Relaxed structures from a DFT study of HCN adsorbed on Rh(211)

They can include metastable forms and reference structures, such as a clean host or a free molecule. Learned potentials proposed many of the starting structures, and made any amorphous part.

A slab (CHNRh72), relaxed in rev-vdW-DF2 with the first 36 atoms held:
75
Lattice="10.4379 0 0 -2.0876 10.227 0 0 0 22.5" pbc="T T F"
Rh 9.394 0.852 6
Rh 7.307 2.557 6
Rh 5.219 4.261 6
Rh 3.131 5.966 6
Rh 1.044 7.67 6
Rh -1.044 9.375 6
Rh 3.479 0 6.778
Rh 1.392 1.704 6.778
Rh -0.696 3.409 6.778
Rh 7.654 5.114 6.778
Rh 5.567 6.818 6.778
Rh 3.479 8.523 6.778
Rh 5.915 0.852 7.556
Rh 3.827 2.557 7.556
Rh 1.74 4.261 7.556
Rh -0.348 5.966 7.556
Rh 8.002 7.67 7.556
Rh 5.915 9.375 7.556
Rh 0 0 8.334
Rh 8.35 1.704 8.334
Rh 6.263 3.409 8.334
Rh 4.175 5.114 8.334
Rh 2.088 6.818 8.334
Rh 0 8.523 8.334
Rh 2.436 0.852 9.112
Rh 0.348 2.557 9.112
Rh 8.698 4.261 9.112
Rh 6.611 5.966 9.112
Rh 4.523 7.67 9.112
Rh 2.436 9.375 9.112
Rh 6.959 0 9.89
Rh 4.871 1.704 9.89
Rh 2.783 3.409 9.89
Rh 0.696 5.114 9.89
Rh -1.392 6.818 9.89
Rh 6.959 8.523 9.89
Rh 9.389 0.845 10.647
Rh 3.123 5.956 10.635
Rh 7.298 2.538 10.652
Rh 5.208 4.244 10.651
Rh 1.029 7.656 10.651
Rh -1.06 9.363 10.652
Rh 1.371 1.681 11.4
Rh 9.723 3.384 11.401
Rh 7.638 5.085 11.395
Rh 5.551 6.796 11.398
Rh 3.461 8.502 11.398
Rh 1.367 10.205 11.395
Rh 5.914 0.851 12.178
Rh 3.822 2.556 12.179
Rh 1.729 4.247 12.167
Rh -0.347 5.961 12.179
Rh 8.001 7.669 12.178
Rh 5.89 9.345 12.194
Rh 8.349 1.7 13.038
Rh 6.255 3.403 13.023
Rh 4.208 5.09 13.044
Rh 2.058 6.845 13.044
Rh -0.004 8.513 13.023
Rh 8.346 10.225 13.038
Rh 2.418 0.825 13.693
Rh 0.332 2.538 13.697
Rh 8.676 4.239 13.693
Rh 6.662 5.952 13.706
Rh 2.412 9.422 13.707
Rh 4.527 7.675 13.827
Rh 4.823 1.683 14.418
Rh 9.035 6.766 14.418
Rh 6.944 8.482 14.415
Rh 4.834 10.204 14.415
Rh 2.755 3.397 14.473
Rh 0.69 5.083 14.473
N 3.301 6.173 14.482
C 2.594 5.308 15.275
H 2.694 5.429 16.369

A slab (CHNRh72), relaxed in rev-vdW-DF2 with the first 36 atoms held:
75
Lattice="10.4379 0 0 -2.0876 10.227 0 0 0 22.5" pbc="T T F"
Rh 9.394 0.852 6
Rh 7.307 2.557 6
Rh 5.219 4.261 6
Rh 3.131 5.966 6
Rh 1.044 7.67 6
Rh -1.044 9.375 6
Rh 3.479 0 6.778
Rh 1.392 1.704 6.778
Rh -0.696 3.409 6.778
Rh 7.654 5.114 6.778
Rh 5.567 6.818 6.778
Rh 3.479 8.523 6.778
Rh 5.915 0.852 7.556
Rh 3.827 2.557 7.556
Rh 1.74 4.261 7.556
Rh -0.348 5.966 7.556
Rh 8.002 7.67 7.556
Rh 5.915 9.375 7.556
Rh 0 0 8.334
Rh 8.35 1.704 8.334
Rh 6.263 3.409 8.334
Rh 4.175 5.114 8.334
Rh 2.088 6.818 8.334
Rh 0 8.523 8.334
Rh 2.436 0.852 9.112
Rh 0.348 2.557 9.112
Rh 8.698 4.261 9.112
Rh 6.611 5.966 9.112
Rh 4.523 7.67 9.112
Rh 2.436 9.375 9.112
Rh 6.959 0 9.89
Rh 4.871 1.704 9.89
Rh 2.783 3.409 9.89
Rh 0.696 5.114 9.89
Rh -1.392 6.818 9.89
Rh 6.959 8.523 9.89
Rh 9.381 0.831 10.653
Rh 7.295 2.543 10.658
Rh 5.201 4.244 10.653
Rh 3.12 5.95 10.652
Rh 1.03 7.653 10.653
Rh -1.056 9.36 10.652
Rh 1.372 1.676 11.392
Rh 9.721 3.382 11.394
Rh 7.632 5.088 11.394
Rh 5.543 6.793 11.392
Rh 3.458 8.498 11.396
Rh 1.372 10.201 11.396
Rh 5.904 0.839 12.173
Rh 3.836 2.54 12.191
Rh 1.741 4.26 12.175
Rh -0.359 5.952 12.182
Rh 8.001 7.671 12.175
Rh 5.897 9.38 12.191
Rh 10.412 0.003 13.025
Rh 4.183 5.089 13.025
Rh 2.094 6.817 13.035
Rh -0.002 8.529 13.035
Rh 8.369 1.724 13.101
Rh 6.279 3.431 13.101
Rh 2.411 0.829 13.685
Rh 0.377 2.55 13.695
Rh 8.745 4.318 13.732
Rh 6.599 5.993 13.695
Rh 4.505 7.642 13.685
Rh 2.4 9.331 13.68
Rh 2.747 3.364 14.416
Rh 0.708 5.094 14.417
Rh 9.024 6.826 14.417
Rh 6.921 8.478 14.416
Rh 4.782 1.702 14.485
Rh 4.887 10.139 14.485
C 7.327 2.582 14.7
N 6.564 1.647 15.309
H 7.882 3.261 15.418

A slab (CHNRh72), relaxed in rev-vdW-DF2 with the first 36 atoms held:
75
Lattice="10.4379 0 0 -2.0876 10.227 0 0 0 22.5" pbc="T T F"
Rh 9.394 0.852 6
Rh 7.307 2.557 6
Rh 5.219 4.261 6
Rh 3.131 5.966 6
Rh 1.044 7.67 6
Rh -1.044 9.375 6
Rh 3.479 0 6.778
Rh 1.392 1.704 6.778
Rh -0.696 3.409 6.778
Rh 7.654 5.114 6.778
Rh 5.567 6.818 6.778
Rh 3.479 8.523 6.778
Rh 5.915 0.852 7.556
Rh 3.827 2.557 7.556
Rh 1.74 4.261 7.556
Rh -0.348 5.966 7.556
Rh 8.002 7.67 7.556
Rh 5.915 9.375 7.556
Rh 0 0 8.334
Rh 8.35 1.704 8.334
Rh 6.263 3.409 8.334
Rh 4.175 5.114 8.334
Rh 2.088 6.818 8.334
Rh 0 8.523 8.334
Rh 2.436 0.852 9.112
Rh 0.348 2.557 9.112
Rh 8.698 4.261 9.112
Rh 6.611 5.966 9.112
Rh 4.523 7.67 9.112
Rh 2.436 9.375 9.112
Rh 6.959 0 9.89
Rh 4.871 1.704 9.89
Rh 2.783 3.409 9.89
Rh 0.696 5.114 9.89
Rh -1.392 6.818 9.89
Rh 6.959 8.523 9.89
Rh 7.296 2.543 10.65
Rh 9.379 0.835 10.653
Rh 5.201 4.251 10.663
Rh 3.118 5.945 10.658
Rh 1.034 7.655 10.65
Rh -1.057 9.359 10.651
Rh 1.37 1.68 11.398
Rh 9.724 3.386 11.403
Rh 7.636 5.09 11.396
Rh 5.538 6.787 11.403
Rh 3.451 8.486 11.403
Rh 1.37 10.202 11.397
Rh 5.914 0.851 12.173
Rh 3.821 2.544 12.174
Rh 1.735 4.255 12.168
Rh -0.349 5.963 12.176
Rh 8 7.67 12.173
Rh 5.914 9.377 12.176
Rh 8.35 1.714 13.032
Rh 6.247 3.411 13.016
Rh 0.003 8.505 13.019
Rh -2.082 10.225 13.026
Rh 4.205 5.143 13.148
Rh 2.097 6.851 13.146
Rh 2.416 0.826 13.689
Rh 0.334 2.531 13.706
Rh 8.667 4.239 13.697
Rh 6.643 5.971 13.704
Rh 4.562 7.73 13.708
Rh 2.425 9.398 13.703
Rh 4.835 1.654 14.413
Rh 0.644 5.078 14.417
Rh 9.012 6.774 14.414
Rh 6.955 8.503 14.416
Rh 4.846 10.225 14.416
Rh 2.747 3.346 14.456
N 3.381 5.142 14.993
C 2.38 6.039 15.036
H 2.282 6.686 15.926

A slab (CHNRh72), relaxed in rev-vdW-DF2 with the first 36 atoms held:
75
Lattice="10.4379 0 0 -2.0876 10.227 0 0 0 22.5" pbc="T T F"
Rh 9.394 0.852 6
Rh 7.307 2.557 6
Rh 5.219 4.261 6
Rh 3.131 5.966 6
Rh 1.044 7.67 6
Rh -1.044 9.375 6
Rh 3.479 0 6.778
Rh 1.392 1.704 6.778
Rh -0.696 3.409 6.778
Rh 7.654 5.114 6.778
Rh 5.567 6.818 6.778
Rh 3.479 8.523 6.778
Rh 5.915 0.852 7.556
Rh 3.827 2.557 7.556
Rh 1.74 4.261 7.556
Rh -0.348 5.966 7.556
Rh 8.002 7.67 7.556
Rh 5.915 9.375 7.556
Rh 0 0 8.334
Rh 8.35 1.704 8.334
Rh 6.263 3.409 8.334
Rh 4.175 5.114 8.334
Rh 2.088 6.818 8.334
Rh 0 8.523 8.334
Rh 2.436 0.852 9.112
Rh 0.348 2.557 9.112
Rh 8.698 4.261 9.112
Rh 6.611 5.966 9.112
Rh 4.523 7.67 9.112
Rh 2.436 9.375 9.112
Rh 6.959 0 9.89
Rh 4.871 1.704 9.89
Rh 2.783 3.409 9.89
Rh 0.696 5.114 9.89
Rh -1.392 6.818 9.89
Rh 6.959 8.523 9.89
Rh 7.297 2.543 10.648
Rh 1.031 7.654 10.648
Rh -1.06 9.362 10.65
Rh 9.384 0.829 10.663
Rh 5.206 4.244 10.654
Rh 3.122 5.947 10.655
Rh 1.359 1.664 11.413
Rh 9.72 3.382 11.392
Rh 7.637 5.092 11.399
Rh 5.549 6.793 11.399
Rh 3.463 8.495 11.394
Rh 1.373 10.208 11.389
Rh 5.913 0.855 12.171
Rh 3.822 2.555 12.175
Rh 1.739 4.258 12.176
Rh -0.365 5.976 12.192
Rh 8 7.67 12.182
Rh 5.918 9.364 12.186
Rh 8.354 1.692 13.022
Rh 6.276 3.403 13.043
Rh 4.179 5.117 13.037
Rh 2.072 6.809 13.023
Rh 0.036 8.531 12.985
Rh 0.014 0.012 13.178
Rh 2.468 0.863 13.706
Rh 0.339 2.588 13.698
Rh 8.688 4.256 13.688
Rh 6.588 5.922 13.681
Rh 4.505 7.657 13.69
Rh 2.434 9.367 13.685
Rh 4.855 1.671 14.412
Rh 2.759 3.389 14.415
Rh 0.665 5.077 14.417
Rh 4.81 10.194 14.412
Rh -1.327 6.806 14.477
Rh 6.816 8.499 14.5
C -1.876 9.663 15.131
N 8.664 8.4 15.465
H 0.285 0.219 15.902
